Relaxed structures from a DFT study of these cases:
- Fe (Im-3m)
- pseudomorphic Fe on Cu(111)

They can include metastable forms and reference structures, such as a clean host or a free molecule. Learned potentials proposed many of the starting structures, and made any amorphous part.

Whole layers (Cu8Fe, net moment 3 μB), relaxed in r2SCAN+rVV10 with the first 2 atoms held:
9
Lattice="2.5177 0 0 1.2589 2.1804 0 0 0 36.4" pbc="T T F"
Cu 1.259 0.727 2
Cu 2.518 1.454 4.056
Cu 0 0 6.107
Cu 1.258 0.727 8.166
Cu 2.517 1.453 10.222
Cu 3.776 2.18 12.279
Cu 1.258 0.726 14.34
Cu 2.516 1.453 16.404
Fe 3.774 2.179 18.523

Whole layers (Cu8Fe, net moment 3 μB), relaxed in r2SCAN+rVV10 with the first 2 atoms held:
9
Lattice="2.5177 0 0 1.2589 2.1804 0 0 0 36.4" pbc="T T F"
Cu 1.259 0.727 2
Cu 2.518 1.454 4.056
Cu 2.517 0 6.107
Cu 1.258 0.727 8.166
Cu 2.517 1.454 10.222
Cu 2.516 0.001 12.279
Cu 1.257 0.728 14.339
Cu 2.515 1.455 16.407
Fe 1.256 0.729 18.531

Whole layers (Cu8Fe, net moment 2.6 μB), relaxed in PBEsol with the first 2 atoms held:
9
Lattice="2.52 0 0 1.26 2.1824 0 0 0 36.4328" pbc="T T F"
Cu 1.26 0.728 2.002
Cu 2.52 1.455 4.059
Cu 0 0 6.111
Cu 1.26 0.728 8.172
Cu 2.52 1.455 10.229
Cu 2.52 0 12.29
Cu 1.26 0.727 14.35
Cu 2.52 1.455 16.415
Fe 2.519 0 18.486

Whole layers (Cu8Fe, net moment 2.7 μB), relaxed in rev-vdW-DF2 with the first 2 atoms held:
9
Lattice="2.5511 0 0 1.2755 2.2093 0 0 0 36.8827" pbc="T T F"
Cu 1.276 0.736 2.027
Cu 2.551 1.473 4.109
Cu 0 0 6.187
Cu 1.275 0.736 8.274
Cu 2.551 1.473 10.356
Cu 0 0 12.442
Cu 1.275 0.736 14.528
Cu 2.551 1.473 16.619
Fe 3.826 2.209 18.718

Whole layers (Cu8Fe, net moment 2.9 μB), relaxed in RPBE with the first 2 atoms held:
9
Lattice="2.5973 0 0 1.2986 2.2493 0 0 0 37.5502" pbc="T T F"
Cu 1.299 0.75 2.063
Cu 2.597 1.5 4.184
Cu 0 0 6.298
Cu 1.299 0.75 8.423
Cu 2.597 1.5 10.544
Cu 0 0 12.667
Cu 1.298 0.75 14.793
Cu 2.597 1.5 16.921
Fe 0 0 19.063

Whole layers (Cu8Fe2, net moment 5.6 μB), relaxed in r2SCAN+rVV10 with the first 2 atoms held:
10
Lattice="2.5177 0 0 1.2589 2.1804 0 0 0 36.4" pbc="T T F"
Cu 1.259 0.727 2
Cu 2.518 1.454 4.056
Cu 1.259 2.18 6.107
Cu 1.259 0.724 8.165
Cu 2.518 1.45 10.22
Cu 1.258 2.175 12.278
Cu 1.258 0.72 14.337
Cu 2.517 1.448 16.401
Fe 1.258 2.145 18.517
Fe 2.518 2.169 20.603

Whole layers (Cu8Fe2, net moment 5.1 μB), relaxed in PBEsol with the first 2 atoms held:
10
Lattice="2.52 0 0 1.26 2.1824 0 0 0 36.4328" pbc="T T F"
Cu 1.26 0.728 2.002
Cu 2.52 1.455 4.059
Cu 2.519 0.001 6.111
Cu 1.258 0.729 8.171
Cu 2.518 1.457 10.228
Cu 2.517 0.002 12.288
Cu 1.256 0.731 14.348
Cu 2.516 1.462 16.414
Fe 1.256 2.173 18.495
Fe 1.255 0.007 20.525

Whole layers (Cu8Fe2, net moment 5.2 μB), relaxed in rev-vdW-DF2 with the first 2 atoms held:
10
Lattice="2.5511 0 0 1.2755 2.2093 0 0 0 36.8827" pbc="T T F"
Cu 1.276 0.736 2.026
Cu 2.551 1.473 4.109
Cu 3.825 2.209 6.187
Cu 1.273 0.736 8.272
Cu 2.548 1.471 10.355
Cu 3.822 2.207 12.441
Cu 1.27 0.734 14.527
Cu 2.544 1.473 16.619
Fe 1.267 2.19 18.724
Fe 2.541 2.205 20.767

Whole layers (Cu8Fe2, net moment 5.4 μB), relaxed in RPBE with the first 2 atoms held:
10
Lattice="2.5973 0 0 1.2986 2.2493 0 0 0 37.5502" pbc="T T F"
Cu 1.299 0.75 2.063
Cu 2.597 1.5 4.184
Cu 2.597 0.001 6.298
Cu 1.298 0.751 8.419
Cu 2.596 1.501 10.539
Cu 2.595 0.002 12.662
Cu 1.296 0.753 14.786
Cu 2.594 1.505 16.916
Fe 1.295 2.229 19.064
Fe 1.295 0.002 21.144

Whole layers (Cu8Fe3, net moment 8.4 μB), relaxed in r2SCAN+rVV10 with the first 2 atoms held:
11
Lattice="2.5177 0 0 1.2589 2.1804 0 0 0 36.4" pbc="T T F"
Cu 1.259 0.727 2
Cu 2.518 1.454 4.056
Cu 1.259 2.18 6.107
Cu 1.259 0.726 8.167
Cu 2.518 1.453 10.223
Cu 1.259 2.179 12.283
Cu 1.259 0.724 14.343
Cu 2.518 1.455 16.408
Fe 1.259 2.155 18.525
Fe 1.259 0.036 20.65
Fe 2.52 0.047 22.75

Whole layers (Cu8Fe3, net moment 7.5 μB), relaxed in PBEsol with the first 2 atoms held:
11
Lattice="2.52 0 0 1.26 2.1824 0 0 0 36.4328" pbc="T T F"
Cu 1.26 0.728 2.002
Cu 2.52 1.455 4.059
Cu 0.001 0 6.111
Cu 1.261 0.727 8.17
Cu 2.522 1.454 10.227
Cu 1.262 2.181 12.287
Cu 1.263 0.727 14.347
Cu 2.523 1.458 16.412
Fe 1.263 2.159 18.489
Fe 1.263 0.013 20.541
Fe 2.524 0.017 22.575

Whole layers (Cu8Fe3, net moment 7.7 μB), relaxed in rev-vdW-DF2 with the first 2 atoms held:
11
Lattice="2.5511 0 0 1.2755 2.2093 0 0 0 36.8827" pbc="T T F"
Cu 1.276 0.736 2.026
Cu 2.551 1.473 4.109
Cu 0 0 6.187
Cu 1.276 0.736 8.272
Cu 2.552 1.471 10.354
Cu 1.276 2.207 12.441
Cu 1.276 0.734 14.527
Cu 2.552 1.474 16.618
Fe 1.276 2.18 18.72
Fe 1.276 0.006 20.79
Fe 2.552 0.011 22.841

Whole layers (Cu8Fe3, net moment 8 μB), relaxed in RPBE with the first 2 atoms held:
11
Lattice="2.5973 0 0 1.2986 2.2493 0 0 0 37.5502" pbc="T T F"
Cu 1.299 0.75 2.063
Cu 2.597 1.5 4.184
Cu 0.001 0 6.298
Cu 1.3 0.749 8.422
Cu 2.599 1.499 10.542
Cu 1.301 2.248 12.665
Cu 1.301 0.748 14.79
Cu 2.601 1.502 16.922
Fe 1.303 2.217 19.068
Fe 1.303 0.018 21.189
Fe 2.602 0.028 23.282

Whole layers (Cu8Fe, net moment 2.9 μB), relaxed in r2SCAN+rVV10 with the first 2 atoms held:
9
Lattice="2.5177 0 0 1.2589 2.1804 0 0 0 36.4" pbc="T T F"
Cu 1.259 0.727 2
Cu 2.518 1.454 4.056
Cu 1.259 2.18 6.108
Cu 1.259 0.726 8.168
Cu 2.518 1.453 10.224
Cu 1.259 2.179 12.284
Cu 1.259 0.726 14.348
Fe 2.518 1.453 16.46
Cu 1.26 2.18 18.546

Whole layers (Cu8Fe, net moment 2.9 μB), relaxed in r2SCAN+rVV10 with the first 2 atoms held:
9
Lattice="2.5177 0 0 1.2589 2.1804 0 0 0 36.4" pbc="T T F"
Cu 1.259 0.727 2
Cu 2.518 1.454 4.056
Cu 0 0 6.106
Cu 1.259 0.727 8.163
Cu 2.518 1.453 10.217
Cu 0 0 12.276
Cu 1.259 0.727 14.342
Fe 2.518 1.454 16.459
Cu 1.259 0.727 18.55

Whole layers (Cu8Fe, net moment 2.6 μB), relaxed in PBEsol with the first 2 atoms held:
9
Lattice="2.52 0 0 1.26 2.1824 0 0 0 36.4328" pbc="T T F"
Cu 1.26 0.728 2.002
Cu 2.52 1.455 4.059
Cu 0 0 6.111
Cu 1.26 0.728 8.171
Cu 2.52 1.455 10.228
Cu 0 0 12.29
Cu 1.26 0.727 14.354
Fe 2.521 1.455 16.436
Cu 1.263 2.182 18.486

Whole layers (Cu8Fe, net moment 2.7 μB), relaxed in rev-vdW-DF2 with the first 2 atoms held:
9
Lattice="2.5511 0 0 1.2755 2.2093 0 0 0 36.8827" pbc="T T F"
Cu 1.276 0.736 2.027
Cu 2.551 1.473 4.109
Cu 0 0 6.187
Cu 1.276 0.736 8.273
Cu 2.551 1.473 10.355
Cu 1.276 2.209 12.443
Cu 1.276 0.736 14.533
Fe 2.551 1.472 16.639
Cu 1.276 2.209 18.717

Whole layers (Cu8Fe, net moment 2.7 μB), relaxed in RPBE with the first 2 atoms held:
9
Lattice="2.5973 0 0 1.2986 2.2493 0 0 0 37.5502" pbc="T T F"
Cu 1.299 0.75 2.063
Cu 2.597 1.5 4.184
Cu 0 0 6.298
Cu 1.299 0.75 8.421
Cu 2.597 1.499 10.541
Cu 0 0 12.666
Cu 1.299 0.75 14.796
Fe 2.597 1.499 16.942
Cu 1.299 2.249 19.056
